Relaxed structures from a DFT study of the Frank partial of vacancy type in GaAs (F-43m)

They can include metastable forms and reference structures, such as a clean host or a free molecule. Learned potentials proposed many of the starting structures, and made any amorphous part.

A clean dipole's atoms and cell (154 As and 154 Ga atoms), relaxed in r2SCAN:
308
Lattice="22.1609 -20.9413 -2.2264 19.7936 20.9413 1.7841 0 0 8.0168" pbc="T T T"
As 33.194 -7.4 -0.39
Ga 35.445 -6.321 -0.409
As 35.461 -3.824 -0.433
Ga 30.849 -3.363 -0.446
Ga 37.775 -2.901 -0.436
As 30.958 -11.106 -0.309
Ga 26.314 -10.646 -0.263
As 26.353 -8.189 -0.265
Ga 28.631 -7.154 -0.299
As 28.68 -4.682 -0.273
As 17.198 -1.968 -0.317
Ga 19.444 -1.177 -0.255
As 19.194 -18.046 -0.201
Ga 21.562 -17.261 -0.211
As 21.603 -14.812 -0.207
Ga 23.954 -13.994 -0.229
Ga 16.863 -13.925 -0.17
As 16.892 -11.46 -0.157
As 23.992 -11.544 -0.234
Ga 19.266 -10.801 -0.197
As 19.294 -8.376 -0.204
Ga 21.63 -7.62 -0.23
As 21.634 -5.205 -0.233
Ga 23.934 -4.394 -0.247
Ga 17.053 -4.341 -0.212
As 23.82 -2 -0.216
Ga 26.036 -1.133 -0.172
Ga 12.269 -10.15 -0.097
As 12.228 -7.658 -0.067
Ga 14.625 -7.206 -0.13
As 14.649 -4.768 -0.107
As 25.912 1.249 -0.112
Ga 7.645 -6.305 -0.029
As 7.66 -3.796 -0.001
Ga 10.03 -3.043 0.024
As 2.877 -0.392 0.026
Ga 7.559 0.44 0.087
As 9.857 -0.42 0.156
Ga 28.269 1.61 0.241
Ga 31.99 0.324 1.415
As 34.321 -0.477 1.491
Ga 32.002 -6.656 1.614
As 32.03 -4.123 1.565
Ga 34.277 -3.015 1.568
As 13.805 -1.472 1.572
As 41.302 -0.391 1.567
Ga 38.965 0.42 1.552
As 16.12 1.218 1.626
As 31.858 3 1.64
Ga 34.221 3.799 1.611
As 34.289 6.325 1.639
Ga 27.47 -13.876 1.747
As 27.501 -11.402 1.738
Ga 29.771 -10.365 1.7
As 29.814 -7.876 1.697
Ga 25.148 -7.48 1.745
Ga 27.443 -4.077 1.748
Ga 16.176 -1.145 1.675
Ga 29.75 7.707 1.697
As 29.706 10.199 1.714
As 22.759 -18.056 1.791
Ga 25.114 -17.231 1.78
As 18.043 -14.762 1.827
As 25.144 -14.771 1.773
Ga 20.412 -14.025 1.801
As 20.451 -11.585 1.802
Ga 22.798 -10.788 1.774
As 22.829 -8.353 1.77
Ga 18.146 -7.56 1.804
As 18.174 -5.156 1.79
As 25.161 -5.05 1.752
Ga 20.494 -4.409 1.773
As 20.503 -1.999 1.754
As 27.307 -1.669 1.827
Ga 22.75 -1.192 1.788
As 22.641 1.214 1.823
Ga 18.323 2.06 1.754
As 18.084 4.435 1.819
As 24.932 4.418 1.833
Ga 13.294 4.606 1.846
Ga 20.374 5.253 1.823
As 13.333 7.093 1.848
As 27.342 7.308 1.805
As 20.343 7.661 1.818
Ga 15.598 8.163 1.831
Ga 22.673 8.428 1.811
As 15.632 10.626 1.828
As 22.68 10.847 1.799
Ga 25.055 11.509 1.782
Ga 17.944 11.55 1.814
As 17.974 14.002 1.804
As 25.062 13.964 1.779
Ga 20.317 14.836 1.795
As 20.343 17.284 1.791
Ga 22.705 18.078 1.79
As 13.387 -11.122 1.896
Ga 15.76 -10.554 1.856
As 15.762 -8.108 1.865
Ga 13.516 -3.874 1.915
Ga 24.866 2.038 1.885
Ga 27.314 4.886 1.872
Ga 8.766 7.328 1.93
Ga 10.996 11.032 1.858
As 8.754 -7.281 1.965
Ga 11.111 -6.664 1.954
As 11.093 -4.136 2.007
As 4.108 -3.687 2.008
Ga 6.474 -2.911 2.01
Ga 4.066 0.427 2.035
As 4.143 2.91 2.002
As 11.139 3.264 1.955
Ga 6.48 3.793 1.988
As 6.496 6.286 1.967
As 6.385 -0.408 2.079
Ga 10.974 0.649 2.182
Ga 28.909 0.165 2.271
As 30.928 -0.787 3.384
As 13.089 -0.073 3.378
As 37.785 -0.413 3.548
Ga 35.458 0.425 3.514
As 33.194 -7.4 3.618
Ga 35.445 -6.321 3.6
As 35.461 -3.824 3.575
Ga 30.849 -3.363 3.562
Ga 37.775 -2.901 3.572
Ga 14.863 1.654 3.614
As 35.422 2.935 3.603
Ga 37.789 3.716 3.592
As 30.958 -11.106 3.7
Ga 26.314 -10.646 3.746
As 26.353 -8.189 3.744
Ga 28.631 -7.154 3.709
As 28.68 -4.682 3.735
As 17.198 -1.968 3.692
Ga 30.845 4.163 3.683
As 30.858 6.697 3.684
Ga 33.202 7.328 3.654
Ga 28.584 11.17 3.731
As 19.194 -18.046 3.808
Ga 21.562 -17.261 3.797
As 21.603 -14.812 3.801
Ga 23.954 -13.994 3.779
Ga 16.863 -13.925 3.838
As 23.992 -11.544 3.774
Ga 19.266 -10.801 3.811
As 19.294 -8.376 3.805
Ga 21.63 -7.62 3.779
As 21.634 -5.205 3.775
Ga 23.934 -4.394 3.762
Ga 17.053 -4.341 3.796
As 23.82 -2 3.793
Ga 19.444 -1.177 3.754
Ga 26.036 -1.133 3.837
As 19.365 1.227 3.763
Ga 21.594 2.044 3.821
As 14.551 4.038 3.832
As 21.513 4.453 3.828
Ga 16.828 5.044 3.827
Ga 23.813 5.221 3.834
As 16.815 7.477 3.832
As 23.825 7.623 3.816
Ga 26.205 8.189 3.809
Ga 19.129 8.37 3.823
As 26.198 10.627 3.784
As 19.144 10.805 3.817
Ga 14.441 11.369 3.835
Ga 21.488 11.617 3.805
As 14.472 13.848 3.822
As 21.511 14.055 3.798
Ga 16.782 14.776 3.809
Ga 23.88 14.796 3.786
As 16.803 17.238 3.796
Ga 19.148 18.083 3.795
As 16.892 -11.46 3.851
Ga 12.269 -10.15 3.912
As 12.228 -7.658 3.942
Ga 14.625 -7.206 3.879
As 14.649 -4.768 3.901
As 25.912 1.249 3.896
As 28.423 3.981 3.883
As 9.957 6.569 3.931
Ga 12.143 7.804 3.861
As 12.184 10.299 3.859
Ga 7.645 -6.305 3.98
As 7.66 -3.796 4.007
Ga 10.03 -3.042 4.033
As 2.877 -0.392 4.035
Ga 0.543 0.418 4.018
As 7.662 2.976 3.994
Ga 9.938 4.042 3.96
Ga 7.559 0.44 4.095
As 9.857 -0.42 4.165
Ga 28.269 1.61 4.249
Ga 31.99 0.324 5.424
As 34.321 -0.477 5.499
Ga 32.002 -6.656 5.622
As 32.03 -4.123 5.573
Ga 34.277 -3.015 5.576
As 13.805 -1.472 5.58
As 41.302 -0.391 5.575
Ga 38.965 0.42 5.56
As 16.12 1.218 5.635
As 31.858 3 5.648
Ga 34.222 3.799 5.62
As 34.289 6.325 5.648
As 27.501 -11.402 5.746
Ga 29.771 -10.365 5.709
As 29.814 -7.876 5.706
Ga 16.176 -1.145 5.684
Ga 29.75 7.707 5.706
As 29.706 10.199 5.723
As 22.759 -18.056 5.799
Ga 25.114 -17.231 5.789
As 18.043 -14.762 5.835
As 25.144 -14.771 5.781
Ga 20.412 -14.025 5.81
Ga 27.47 -13.876 5.756
As 20.451 -11.585 5.811
Ga 22.798 -10.788 5.783
As 22.829 -8.353 5.779
Ga 18.146 -7.56 5.813
Ga 25.148 -7.48 5.753
As 18.174 -5.156 5.798
As 25.161 -5.05 5.76
Ga 20.494 -4.409 5.782
Ga 27.443 -4.077 5.757
As 20.503 -1.999 5.763
As 27.307 -1.669 5.835
Ga 22.75 -1.192 5.796
As 22.641 1.214 5.832
Ga 18.323 2.06 5.762
As 18.084 4.435 5.828
As 24.932 4.418 5.841
Ga 20.374 5.253 5.832
As 27.342 7.308 5.813
As 20.343 7.661 5.827
Ga 15.598 8.163 5.84
Ga 22.673 8.428 5.82
As 15.632 10.626 5.837
As 22.68 10.847 5.807
Ga 25.055 11.509 5.791
Ga 17.944 11.55 5.822
As 17.974 14.002 5.813
As 25.062 13.964 5.787
Ga 20.317 14.836 5.803
As 20.343 17.284 5.799
Ga 22.705 18.078 5.798
As 13.387 -11.122 5.904
Ga 15.76 -10.554 5.864
As 15.762 -8.108 5.873
Ga 13.516 -3.874 5.924
Ga 24.866 2.038 5.893
Ga 13.294 4.606 5.854
Ga 27.314 4.886 5.88
As 13.333 7.093 5.857
Ga 8.766 7.328 5.938
Ga 10.996 11.032 5.867
As 8.754 -7.281 5.974
Ga 11.111 -6.664 5.963
As 11.093 -4.136 6.016
As 4.108 -3.687 6.017
Ga 6.474 -2.911 6.018
Ga 4.066 0.427 6.044
As 4.143 2.91 6.011
As 11.139 3.264 5.963
Ga 6.48 3.793 5.997
As 6.496 6.286 5.976
As 6.385 -0.407 6.088
Ga 10.974 0.649 6.19
Ga 28.91 0.165 6.28
As 30.928 -0.787 7.393
As 13.089 -0.073 7.386
Ga 35.458 0.425 7.523
As 37.785 -0.413 7.556
Ga 14.863 1.654 7.622
As 35.422 2.935 7.611
Ga 37.789 3.716 7.601
Ga 30.845 4.163 7.692
As 30.858 6.697 7.692
Ga 33.202 7.328 7.662
Ga 28.584 11.17 7.739
As 19.365 1.227 7.772
Ga 21.594 2.044 7.83
As 14.551 4.038 7.841
As 21.513 4.453 7.836
Ga 16.828 5.044 7.836
Ga 23.813 5.221 7.843
As 16.815 7.477 7.841
As 23.825 7.623 7.824
Ga 26.205 8.189 7.817
Ga 19.129 8.37 7.832
As 26.198 10.627 7.792
As 19.144 10.805 7.825
Ga 14.441 11.369 7.843
Ga 21.488 11.617 7.813
As 14.472 13.848 7.83
As 21.511 14.055 7.806
Ga 16.782 14.776 7.817
Ga 23.88 14.796 7.795
As 16.803 17.238 7.804
Ga 19.148 18.083 7.804
As 28.423 3.981 7.891
As 9.957 6.569 7.94
Ga 12.143 7.804 7.869
As 12.184 10.299 7.867
Ga 0.543 0.418 8.026
As 7.662 2.976 8.002
Ga 9.938 4.042 7.969

A clean dipole's atoms and cell (154 As and 154 Ga atoms), relaxed in r2SCAN:
308
Lattice="21.3596 -21.214 -1.9027 20.1939 21.214 1.9383 0 0 8.0168" pbc="T T T"
As 33.159 -7.392 -0.057
Ga 30.616 -3.63 -0.096
Ga 23.984 -14.275 0.038
As 24.027 -11.817 0.04
Ga 26.35 -10.97 0.011
As 26.368 -8.517 0.02
Ga 28.63 -7.519 -0.015
Ga 35.388 -6.23 -0.004
As 28.61 -5.103 0.019
Ga 24.02 -4.547 0.039
As 7.915 -4.123 0.036
As 35.406 -3.702 -0.009
Ga 10.28 -3.577 0.006
Ga 3.361 -2.95 0.022
Ga 37.783 -2.834 0.011
Ga 26.315 -1.321 0.022
As 3.536 -0.466 0.025
As 37.896 -0.34 0.022
As 19.168 -18.277 0.076
Ga 21.546 -17.519 0.065
As 21.631 -15.059 0.06
Ga 17.006 -14.026 0.078
As 17.04 -11.569 0.084
Ga 19.389 -10.907 0.067
Ga 12.449 -10.347 0.091
As 19.407 -8.466 0.077
As 12.458 -7.891 0.114
Ga 21.733 -7.741 0.054
Ga 14.826 -7.325 0.13
Ga 7.866 -6.598 0.052
As 21.722 -5.304 0.063
Ga 17.211 -4.309 0.113
As 24.044 -2.121 0.063
Ga 19.586 -1.165 0.1
As 14.854 -4.889 0.194
As 17.279 -1.896 0.155
Ga 12.723 -0.6 0.3
As 12.099 3.644 1.676
Ga 9.54 7.434 1.816
Ga 31.963 -6.696 1.939
As 31.959 -4.146 1.907
As 4.964 2.832 1.945
Ga 7.348 3.662 1.903
Ga 14.136 5.09 1.865
As 7.344 6.203 1.898
As 14.073 7.514 1.88
Ga 16.348 8.494 1.924
As 9.613 9.936 1.862
As 16.368 10.949 1.915
Ga 11.739 11.306 1.868
Ga 18.692 11.8 1.94
As 18.734 14.258 1.93
As 21.174 17.502 1.943
As 25.168 -15.081 2.034
Ga 27.507 -14.215 2.001
As 27.545 -11.722 2.009
Ga 22.851 -11.024 2.048
Ga 29.784 -10.597 1.97
As 29.855 -8.122 1.983
Ga 25.172 -7.79 2.029
As 25.122 -5.367 2.04
Ga 27.375 -4.514 2.034
As 4.524 -3.815 2.028
Ga 6.916 -3.11 2.046
Ga 34.203 -2.874 1.997
As 27.411 -2.125 2.034
As 7.215 -0.582 2.04
As 34.307 -0.277 2.041
Ga 4.835 0.337 2.009
Ga 39.158 0.457 2.015
As 23.111 1.154 2.04
Ga 25.421 1.894 2.032
Ga 34.779 4.076 2.036
As 25.504 4.303 2.015
As 18.697 4.518 1.968
Ga 20.989 5.279 1.989
As 34.848 6.548 2.017
As 27.899 7.285 2.014
As 20.979 7.717 1.967
Ga 30.265 7.857 2.003
Ga 23.304 8.44 1.986
As 30.272 10.311 1.999
As 23.324 10.881 1.971
Ga 25.678 11.529 1.987
As 25.704 13.988 1.974
Ga 21.088 15.042 1.951
As 22.733 -18.345 2.066
Ga 18.001 -17.428 2.083
As 18.11 -14.949 2.081
Ga 20.467 -14.231 2.067
As 20.515 -11.775 2.07
As 13.57 -11.275 2.083
Ga 15.928 -10.669 2.094
As 22.863 -8.58 2.055
As 15.943 -8.226 2.12
Ga 18.295 -7.603 2.089
As 8.974 -7.52 2.063
Ga 11.326 -6.904 2.091
As 18.316 -5.175 2.104
Ga 20.628 -4.454 2.075
As 11.34 -4.412 2.112
As 20.685 -2.023 2.087
Ga 22.977 -1.269 2.072
Ga 16.108 -1.037 2.13
As 30.072 0.606 2.123
As 16.309 1.346 2.076
Ga 18.608 2.093 2.051
As 32.421 3.514 2.06
Ga 27.871 4.842 2.058
Ga 13.73 -3.963 2.197
As 13.697 -1.53 2.351
Ga 32.365 1.148 2.827
Ga 29.632 -1.634 2.865
Ga 10.761 4.2 3.746
As 10.741 6.753 3.803
As 33.161 -7.395 3.949
Ga 30.611 -3.636 3.919
As 8.565 2.844 3.915
Ga 3.756 3.662 3.948
As 15.356 4.506 3.893
As 17.544 7.772 3.937
Ga 12.86 8.131 3.876
As 12.927 10.616 3.876
Ga 15.178 11.702 3.913
As 15.22 14.192 3.905
Ga 17.554 15.067 3.927
As 17.613 17.536 3.917
Ga 19.994 18.336 3.937
As 20.131 20.811 3.928
Ga 23.987 -14.281 4.046
As 24.027 -11.822 4.047
Ga 26.35 -10.974 4.019
As 26.367 -8.52 4.027
Ga 28.629 -7.523 3.993
Ga 35.392 -6.238 4.003
As 28.607 -5.108 4.028
Ga 24.018 -4.549 4.05
As 35.416 -3.715 3.996
Ga 3.357 -2.95 4.019
Ga 37.799 -2.85 4.02
Ga 26.306 -1.324 4.036
As 3.522 -0.466 3.985
As 37.965 -0.361 4.033
Ga 1.182 0.397 3.983
Ga 35.636 0.477 4.032
Ga 22.018 2.001 4.045
As 35.834 3.04 4.027
As 22.09 4.432 4
Ga 31.363 4.532 4.036
Ga 24.401 5.151 4.014
Ga 17.604 5.352 3.962
As 31.366 6.969 4.02
Ga 33.746 7.484 4.021
As 24.427 7.58 3.994
Ga 26.787 8.184 4.013
Ga 19.853 8.565 3.964
As 26.8 10.634 3.996
As 19.864 11.005 3.95
Ga 29.164 11.227 4.006
Ga 22.203 11.755 3.969
As 22.249 14.21 3.959
Ga 24.613 14.92 3.976
As 19.171 -18.278 4.087
Ga 21.549 -17.522 4.075
As 21.633 -15.062 4.068
Ga 17.007 -14.024 4.086
As 17.04 -11.568 4.096
Ga 19.389 -10.907 4.079
Ga 12.448 -10.347 4.074
As 19.407 -8.466 4.091
As 12.457 -7.891 4.07
Ga 21.732 -7.742 4.065
Ga 14.824 -7.325 4.124
Ga 7.872 -6.59 4.066
As 21.721 -5.306 4.077
Ga 17.211 -4.31 4.106
As 7.93 -4.112 4.07
As 24.039 -2.125 4.081
As 17.263 -1.896 4.102
Ga 19.576 -1.164 4.075
Ga 8.362 0.25 4.136
As 26.49 1.062 4.05
As 19.711 1.259 4.056
Ga 28.872 1.501 4.103
As 12.793 1.797 4.122
Ga 15.193 2.122 4.084
As 28.991 3.943 4.059
As 14.852 -4.888 4.169
Ga 10.297 -3.567 4.218
Ga 12.785 -0.583 4.512
As 10.411 -1.149 4.905
Ga 32.382 1.138 5.33
As 12.107 3.642 5.68
Ga 9.539 7.435 5.826
Ga 31.965 -6.704 5.945
As 31.965 -4.157 5.913
Ga 7.336 3.68 5.915
Ga 14.137 5.095 5.875
As 7.336 6.213 5.906
As 14.073 7.518 5.89
Ga 16.348 8.496 5.933
As 9.612 9.936 5.87
As 16.367 10.951 5.924
Ga 11.739 11.304 5.875
Ga 18.691 11.803 5.948
As 18.731 14.262 5.938
As 21.17 17.503 5.946
Ga 27.507 -14.215 6.016
As 27.545 -11.722 6.02
Ga 29.784 -10.597 5.979
As 29.854 -8.124 5.992
Ga 25.175 -7.79 6.037
As 25.126 -5.367 6.048
Ga 27.378 -4.511 6.042
As 4.486 -3.831 6.034
Ga 34.208 -2.885 5.99
As 27.422 -2.12 6.04
As 6.967 -0.568 6.033
As 34.329 -0.289 6.032
Ga 4.69 0.361 6.007
Ga 39.172 0.455 6.048
As 4.943 2.843 5.952
As 32.423 3.525 6.019
Ga 34.782 4.079 6.02
As 25.502 4.302 6.026
As 18.701 4.523 5.977
Ga 27.87 4.84 6.042
Ga 20.993 5.283 5.997
As 34.85 6.55 6.025
As 27.899 7.284 6.024
As 20.982 7.719 5.974
Ga 30.265 7.855 6.035
Ga 23.307 8.443 5.991
As 30.272 10.309 6.018
As 23.327 10.884 5.978
Ga 25.681 11.532 5.996
As 25.709 13.993 5.986
Ga 21.085 15.043 5.957
As 22.736 -18.345 6.08
Ga 18.001 -17.425 6.091
As 25.169 -15.081 6.05
As 18.109 -14.948 6.088
Ga 20.467 -14.231 6.074
As 20.518 -11.776 6.077
As 13.556 -11.261 6.091
Ga 22.853 -11.024 6.055
Ga 15.918 -10.667 6.103
As 22.866 -8.581 6.063
As 15.931 -8.219 6.128
Ga 18.285 -7.598 6.097
As 8.979 -7.528 6.072
Ga 11.365 -7.04 6.1
As 18.301 -5.167 6.112
As 11.428 -4.612 6.124
Ga 20.617 -4.45 6.083
Ga 6.852 -3.111 6.051
As 20.649 -2.017 6.091
Ga 22.951 -1.27 6.08
Ga 16.259 -1.051 6.147
As 30.087 0.619 6.099
As 23.105 1.152 6.059
As 16.324 1.342 6.085
Ga 25.416 1.891 6.062
Ga 18.614 2.1 6.059
Ga 13.78 -4.01 6.204
As 13.92 -1.593 6.378
Ga 29.662 -1.637 6.829
As 10.396 -1.146 7.436
Ga 10.762 4.195 7.744
As 10.743 6.753 7.811
Ga 8.326 0.24 7.948
As 8.562 2.838 7.901
As 15.354 4.501 7.899
As 17.543 7.769 7.945
Ga 12.859 8.134 7.886
As 12.927 10.619 7.885
Ga 15.178 11.705 7.923
As 15.221 14.195 7.917
Ga 17.556 15.07 7.94
As 17.618 17.54 7.937
Ga 20.003 18.341 7.95
As 20.16 20.816 7.949
Ga 1.197 0.396 8.024
Ga 35.548 0.557 8.047
As 35.82 3.077 8.035
Ga 3.757 3.661 7.962
As 22.09 4.432 8.009
Ga 31.354 4.431 8.048
Ga 24.401 5.154 8.023
Ga 17.602 5.349 7.971
As 31.379 6.903 8.03
Ga 33.741 7.487 8.03
As 24.421 7.581 8.003
Ga 26.78 8.178 8.021
Ga 19.852 8.561 7.972
As 26.794 10.627 8.004
As 19.861 11.001 7.957
Ga 29.152 11.23 8.014
Ga 22.199 11.749 7.977
As 22.24 14.202 7.966
Ga 24.6 14.908 7.983
As 26.547 1.06 8.057
As 19.706 1.259 8.067
Ga 28.95 1.531 8.102
As 12.777 1.813 8.115
Ga 22.007 2.003 8.056
Ga 15.185 2.115 8.088
As 28.973 3.959 8.068

A clean dipole's atoms and cell (156 As and 156 Ga atoms), relaxed in r2SCAN:
312
Lattice="22.1612 -21.1978 -2.2111 19.8212 21.1978 1.78 0 0 8.0168" pbc="T T T"
Ga 32.282 -3.341 -0.457
As 34.64 -7.349 -0.401
As 36.934 -3.822 -0.442
Ga 27.748 -10.697 -0.276
As 27.79 -8.227 -0.273
Ga 30.046 -7.121 -0.31
As 30.099 -4.652 -0.277
As 20.675 -18.315 -0.211
Ga 23.039 -17.489 -0.216
As 23.078 -15.023 -0.219
As 15.973 -14.932 -0.166
Ga 18.346 -14.218 -0.192
Ga 25.418 -14.153 -0.24
As 18.393 -11.756 -0.19
As 25.452 -11.68 -0.246
Ga 20.739 -10.988 -0.215
As 20.762 -8.542 -0.219
Ga 23.08 -7.726 -0.239
Ga 16.14 -7.607 -0.19
As 23.064 -5.294 -0.235
As 16.173 -5.196 -0.208
Ga 18.494 -4.457 -0.223
Ga 25.347 -4.432 -0.246
As 18.54 -2.034 -0.249
As 25.186 -2.031 -0.198
Ga 20.79 -1.218 -0.224
Ga 27.397 -1.139 -0.154
Ga 13.751 -10.563 -0.135
As 13.747 -8.114 -0.131
Ga 11.498 -3.872 -0.09
As 27.28 1.246 -0.096
Ga 9.061 -6.637 -0.039
As 9.065 -4.117 0.003
Ga 4.402 -2.908 0.006
As 4.328 -0.409 0.065
Ga 8.964 0.623 0.177
Ga 29.646 1.585 0.239
As 11.095 -0.089 1.385
Ga 33.437 0.316 1.396
As 35.777 -0.485 1.479
Ga 33.44 -6.617 1.603
As 33.472 -4.096 1.554
Ga 35.74 -3.016 1.558
Ga 40.455 0.402 1.551
Ga 12.893 1.622 1.613
As 33.328 2.973 1.625
Ga 35.71 3.754 1.594
Ga 28.903 -13.931 1.73
As 28.94 -11.439 1.723
Ga 31.173 -10.298 1.678
As 31.235 -7.82 1.685
Ga 26.578 -7.528 1.737
Ga 28.849 -4.073 1.746
As 15.234 -1.993 1.699
As 17.415 1.219 1.749
Ga 31.207 7.644 1.68
As 31.183 10.13 1.692
As 24.238 -18.293 1.788
Ga 19.473 -17.5 1.797
As 19.529 -15.036 1.807
As 26.611 -14.937 1.762
Ga 21.885 -14.232 1.788
Ga 14.874 -13.958 1.847
As 21.925 -11.774 1.786
Ga 17.256 -10.886 1.819
Ga 24.257 -10.92 1.762
As 17.277 -8.452 1.811
As 24.28 -8.467 1.761
Ga 19.612 -7.72 1.788
As 19.618 -5.288 1.78
As 26.579 -5.088 1.751
Ga 21.918 -4.489 1.772
Ga 15.056 -4.368 1.798
As 21.861 -2.058 1.782
As 28.672 -1.671 1.845
Ga 17.483 -1.195 1.751
Ga 24.104 -1.22 1.807
As 23.995 1.198 1.844
Ga 19.645 2.058 1.79
As 12.568 4.002 1.832
As 26.349 4.412 1.834
As 19.521 4.485 1.812
Ga 14.838 5.041 1.819
Ga 21.809 5.295 1.819
As 28.787 7.277 1.794
As 14.816 7.482 1.826
As 21.793 7.726 1.809
Ga 17.112 8.435 1.814
Ga 24.121 8.473 1.803
As 17.121 10.888 1.808
As 24.13 10.906 1.786
Ga 12.435 11.354 1.83
Ga 26.506 11.52 1.768
Ga 19.449 11.759 1.798
As 26.503 13.986 1.763
As 19.472 14.216 1.786
Ga 14.755 14.884 1.795
Ga 21.823 15.03 1.78
As 21.855 17.491 1.778
Ga 17.105 18.277 1.77
As 14.883 -11.49 1.861
As 10.195 -7.62 1.948
Ga 12.607 -7.204 1.883
As 12.641 -4.764 1.897
Ga 26.225 2.03 1.9
Ga 28.742 4.853 1.865
As 7.94 6.513 1.933
Ga 10.147 7.722 1.866
As 10.206 10.203 1.877
As 5.597 -3.776 2.006
Ga 7.983 -3.037 2.028
As 0.809 -0.409 2.013
As 5.623 2.957 1.987
Ga 7.918 3.997 1.957
Ga 5.517 0.427 2.082
As 7.825 -0.429 2.157
Ga 30.303 0.142 2.271
As 32.355 -0.775 3.359
As 39.267 -0.432 3.546
Ga 36.934 0.4 3.504
As 34.64 -7.349 3.607
As 36.934 -3.822 3.566
Ga 32.282 -3.341 3.552
As 11.831 -1.477 3.587
As 14.159 1.193 3.634
As 36.919 2.905 3.586
Ga 27.748 -10.697 3.732
As 27.79 -8.227 3.735
Ga 30.047 -7.121 3.698
As 30.099 -4.652 3.732
Ga 14.208 -1.171 3.692
Ga 16.361 2.052 3.749
Ga 32.295 4.119 3.67
As 32.331 6.644 3.665
Ga 30.042 11.093 3.71
As 20.675 -18.315 3.798
Ga 23.039 -17.489 3.792
As 23.078 -15.023 3.79
As 15.973 -14.932 3.842
Ga 18.346 -14.218 3.816
Ga 25.418 -14.153 3.769
As 18.392 -11.756 3.819
As 25.452 -11.68 3.762
Ga 20.739 -10.988 3.794
As 20.762 -8.542 3.789
Ga 23.08 -7.726 3.769
Ga 16.14 -7.607 3.819
As 23.064 -5.294 3.773
As 16.173 -5.196 3.8
Ga 18.494 -4.457 3.786
Ga 25.347 -4.432 3.763
As 18.54 -2.034 3.76
As 25.186 -2.031 3.811
Ga 20.79 -1.218 3.785
As 20.707 1.214 3.798
Ga 22.944 2.043 3.842
As 16.1 4.433 3.818
As 22.933 4.467 3.826
Ga 25.235 5.229 3.834
Ga 18.377 5.295 3.818
As 25.259 7.638 3.809
As 18.327 7.718 3.817
Ga 13.593 8.157 3.834
Ga 27.646 8.169 3.798
Ga 20.64 8.542 3.812
As 13.633 10.631 3.831
As 27.644 10.611 3.769
As 20.64 10.982 3.801
Ga 15.921 11.636 3.814
Ga 22.984 11.758 3.791
As 15.95 14.11 3.799
As 23.007 14.212 3.783
Ga 25.381 14.927 3.773
Ga 18.278 15.004 3.79
As 18.302 17.47 3.777
Ga 20.656 18.31 3.782
Ga 13.751 -10.563 3.874
As 13.747 -8.114 3.877
Ga 11.498 -3.872 3.919
Ga 27.397 -1.139 3.855
As 27.28 1.246 3.912
As 29.861 3.949 3.875
Ga 11.303 4.552 3.855
As 11.343 7.034 3.861
Ga 9.061 -6.637 3.969
As 9.065 -4.117 4.012
Ga 4.402 -2.908 4.014
Ga 2.001 0.418 4.024
As 9.129 3.224 3.96
Ga 4.429 3.771 3.99
As 4.328 -0.409 4.074
Ga 8.964 0.623 4.186
Ga 29.646 1.585 4.247
As 11.095 -0.089 5.393
Ga 33.437 0.316 5.404
As 35.778 -0.484 5.487
Ga 33.44 -6.617 5.611
As 33.472 -4.096 5.563
Ga 35.74 -3.016 5.566
Ga 40.455 0.402 5.56
Ga 12.893 1.622 5.621
As 33.328 2.973 5.633
Ga 35.71 3.754 5.602
Ga 28.903 -13.931 5.738
As 28.94 -11.439 5.732
Ga 31.173 -10.298 5.686
As 31.235 -7.82 5.694
Ga 26.578 -7.528 5.745
As 15.234 -1.993 5.708
Ga 31.207 7.644 5.689
As 31.183 10.13 5.7
As 24.238 -18.293 5.796
Ga 19.473 -17.5 5.805
As 19.529 -15.036 5.816
As 26.611 -14.937 5.771
Ga 21.885 -14.232 5.797
As 21.925 -11.774 5.794
Ga 17.256 -10.886 5.827
Ga 24.257 -10.92 5.77
As 17.277 -8.452 5.82
As 24.28 -8.467 5.769
Ga 19.612 -7.72 5.796
As 19.618 -5.288 5.789
As 26.58 -5.089 5.76
Ga 21.918 -4.489 5.781
Ga 15.056 -4.368 5.806
Ga 28.849 -4.072 5.754
As 21.861 -2.058 5.79
Ga 17.483 -1.195 5.759
Ga 24.104 -1.22 5.816
As 17.415 1.219 5.758
Ga 19.645 2.058 5.798
As 12.568 4.002 5.841
As 26.349 4.411 5.842
As 19.521 4.485 5.821
Ga 14.838 5.041 5.827
Ga 21.809 5.295 5.828
As 28.787 7.277 5.802
As 14.816 7.482 5.835
As 21.793 7.726 5.817
Ga 17.112 8.435 5.823
Ga 24.121 8.473 5.812
As 17.121 10.888 5.817
As 24.13 10.906 5.794
Ga 12.435 11.354 5.838
Ga 26.506 11.52 5.776
Ga 19.449 11.759 5.806
As 26.503 13.986 5.772
As 19.472 14.216 5.795
Ga 14.755 14.884 5.803
Ga 21.823 15.03 5.788
As 21.855 17.491 5.786
Ga 17.105 18.277 5.779
Ga 14.874 -13.958 5.856
As 14.883 -11.49 5.869
Ga 12.607 -7.204 5.891
As 12.641 -4.764 5.905
As 28.672 -1.671 5.854
As 23.996 1.198 5.852
Ga 26.225 2.03 5.908
Ga 28.742 4.853 5.873
As 7.94 6.513 5.942
Ga 10.147 7.722 5.875
As 10.206 10.203 5.885
As 10.195 -7.62 5.957
As 5.597 -3.776 6.014
Ga 7.983 -3.037 6.036
As 0.809 -0.409 6.021
As 5.623 2.957 5.995
Ga 7.918 3.997 5.966
Ga 5.517 0.427 6.09
As 7.825 -0.429 6.165
Ga 30.303 0.142 6.279
As 32.356 -0.775 7.367
Ga 36.934 0.4 7.512
As 11.83 -1.477 7.596
As 39.267 -0.432 7.554
As 14.159 1.193 7.642
As 36.919 2.905 7.595
Ga 14.208 -1.171 7.701
Ga 32.295 4.119 7.678
As 32.331 6.644 7.674
Ga 30.042 11.093 7.718
As 20.708 1.214 7.807
Ga 16.361 2.052 7.758
As 16.1 4.433 7.827
As 22.933 4.467 7.834
Ga 25.235 5.229 7.842
Ga 18.377 5.295 7.826
As 25.259 7.638 7.817
As 18.327 7.718 7.826
Ga 13.593 8.157 7.843
Ga 27.646 8.169 7.806
Ga 20.64 8.542 7.821
As 13.633 10.631 7.84
As 27.644 10.611 7.777
As 20.64 10.982 7.81
Ga 15.921 11.636 7.822
Ga 22.984 11.758 7.799
As 15.95 14.11 7.808
As 23.007 14.212 7.791
Ga 25.381 14.927 7.781
Ga 18.278 15.004 7.799
As 18.302 17.47 7.785
Ga 20.656 18.31 7.79
Ga 22.944 2.043 7.85
As 29.861 3.949 7.883
Ga 11.303 4.552 7.863
As 11.343 7.034 7.869
Ga 2.001 0.418 8.033
As 9.129 3.224 7.968
Ga 4.429 3.771 7.998
